Relaxed structures from a DFT study of gaseous SiH2FCl; name: chlorofluorosilane

They can include metastable forms and fragments. An ion may have rearranged or come apart. Learned potentials proposed many of the starting structures.

The cation of SiH2FCl (1 Cl, 1 F, 2 H and 1 Si atoms, charge +1, doublet), relaxed in ωB97X-D3(BJ):
5
pbc="F F F"
Si 0.161 0.178 -0.127
H 0.079 -1.406 0.117
H 0.167 0.563 -1.539
F 1.226 0.825 0.794
Cl -1.632 -0.16 0.756

The anion of SiH2FCl (1 Cl, 1 F, 2 H and 1 Si atoms, charge -1, doublet), relaxed in ωB97X-D3(BJ):
5
pbc="F F F"
Si 0.139 0.174 0.197
H 0.327 -1.31 0.236
H -0.02 0.616 -1.224
F 1.778 0.607 0.378
Cl -2.224 -0.087 0.413
